Relaxed structures from a DFT study of the aqueous cleavage of the Si-H bond of Si(OH)F2-H by HF2⁻; 3 further explicit waters

They can include metastable forms and fragments. Learned potentials proposed many of the starting structures.

The reactants' complex (4 F, 9 H, 4 O and 1 Si atoms, charge -1, singlet), relaxed in B3LYP-D4 in a continuum of water:
18
pbc="F F F"
O 1.74 0.107 -1.559
Si 2.547 0.423 -0.223
F 2.742 -0.887 0.694
F 1.732 1.424 0.753
H 3.855 1.012 -0.489
F -2.638 1.692 0.337
F -2.404 0.811 -1.756
O -0.52 -1.065 -1.645
O -0.844 0.605 1.976
O -0.654 -1.926 0.952
H 0.818 -0.356 -1.6
H -2.528 1.257 -0.714
H -0.607 -1.446 -0.734
H -1.234 -0.383 -1.708
H -1.509 1.034 1.382
H 0 1.02 1.739
H 0.206 -2.287 1.214
H -0.701 -1.034 1.383

The products' complex (4 F, 9 H, 4 O and 1 Si atoms, charge -1, singlet), relaxed in B3LYP-D4 in a continuum of water:
18
pbc="F F F"
O 0.884 0.66 0.463
Si 2.356 0.554 -0.286
F 2.594 -1.041 0.253
F 3.742 0.994 0.477
H -0.5 -1.155 -1.505
F 2.187 2.137 -0.859
F 2.509 0.028 -1.835
O -2.746 -0.476 0.694
O -1.46 1.664 -0.461
O -0.362 -1.434 1.669
H 0.551 -0.155 0.917
H -1.648 2.507 -0.021
H -1.258 -1.194 1.323
H -0.558 1.402 -0.147
H -2.368 0.318 0.239
H -3.123 -1.016 -0.017
H -0.151 -2.285 1.257
H -0.649 -1.508 -2.162

An intermediate (4 F, 9 H, 4 O and 1 Si atoms, charge -1, singlet), relaxed in B3LYP-D4 in a continuum of water:
18
pbc="F F F"
O 0.361 1.41 -0.708
Si 1.227 -0.212 -1.469
F 2.007 -0.349 0.069
F -0.083 -1.1 -0.802
H 2.304 0.694 -1.962
F 1.925 -1.628 -2.069
F 0.276 0.067 -2.86
O -2.584 -0.677 0.151
O -0.996 1.157 1.528
O 0.946 -0.515 2.552
H -0.157 1.327 0.161
H -1.699 0.564 1.177
H -1.74 -0.864 -0.314
H -3.156 -0.274 -0.519
H -0.387 0.555 2.021
H 0.64 -1.417 2.729
H -0.246 1.818 -1.346
H 1.361 -0.556 1.661

An intermediate (4 F, 9 H, 4 O and 1 Si atoms, charge -1, singlet), relaxed in B3LYP-D4 in a continuum of water:
18
pbc="F F F"
O 1.43 0.935 0.227
Si 0.494 1.612 1.443
F 1.711 2.748 1.834
F -0.52 2.826 0.997
H 0.455 1.119 2.831
F -0.772 0.469 1.034
F -0.245 -0.948 -2.956
O 1.085 -1.427 -1.028
O -2.076 0.565 -1.444
O -0.615 -2.273 0.932
H 2.306 1.338 0.128
H 0.348 -1.168 -2.122
H 1.263 -0.551 -0.591
H 0.494 -1.889 -0.38
H -1.623 0.551 -0.579
H -1.484 0.058 -2.032
H -1.455 -2.639 0.615
H -0.796 -1.323 1.091

An intermediate (4 F, 9 H, 4 O and 1 Si atoms, charge -1, singlet), relaxed in B3LYP-D4 in a continuum of water:
18
pbc="F F F"
O -1.627 0.592 -0.51
Si -1.455 -1.137 -0.195
F -2.263 -1.487 -1.682
F -2.938 -1.18 0.684
H -1.206 -2.595 0.073
F -0.58 -0.698 1.261
F 0.125 -1.126 -1.107
O 0.265 2.36 -0.231
O 1.933 0.504 -0.532
O 1.974 -0.333 1.903
H -2.104 0.74 -1.338
H 1.251 -0.186 -0.848
H 1.347 1.366 -0.435
H -0.517 1.722 -0.347
H 2.126 0.206 0.426
H 1.024 -0.574 1.787
H 0.204 2.996 -0.96
H 2.44 -1.171 2.052
